Relaxed crystal structures

Mg2CoNb2O8 (C2/c), relaxed in r2SCAN:
{"group": "C2/c", "cell": {"a": 18.807, "b": 5.94, "c": 5.124, "beta": 90.67}, "sites": [["Mg", "8f", 0.2292, 0.1406, 0.2529], ["Co", "4e", 0, 0.1463, 0.25], ["Nb", "8f", 0.1145, 0.3304, 0.7549], ["O", "8f", 0.0578, 0.1237, 0.9145], ["O", "8f", 0.0696, 0.3887, 0.4164], ["O", "8f", 0.187, 0.3962, 0.0417], ["O", "8f", 0.1901, 0.145, 0.6142]]}

Sr3CuNb2O9 (C2/m), relaxed in r2SCAN:
{"group": "C2/m", "cell": {"a": 10.028, "b": 5.549, "c": 6.986, "beta": 93.66}, "sites": [["Sr", "2a", 0, 0, 0], ["Sr", "4i", 0.3315, 0, 0.6717], ["Cu", "2c", 0, 0, 0.5], ["Nb", "4i", 0.3425, 0, 0.1806], ["O", "2b", 0, 0.5, 0], ["O", "4e", 0.25, 0.25, 0], ["O", "4i", 0.1992, 0, 0.3435], ["O", "8j", 0.0632, 0.2461, 0.6828]]}
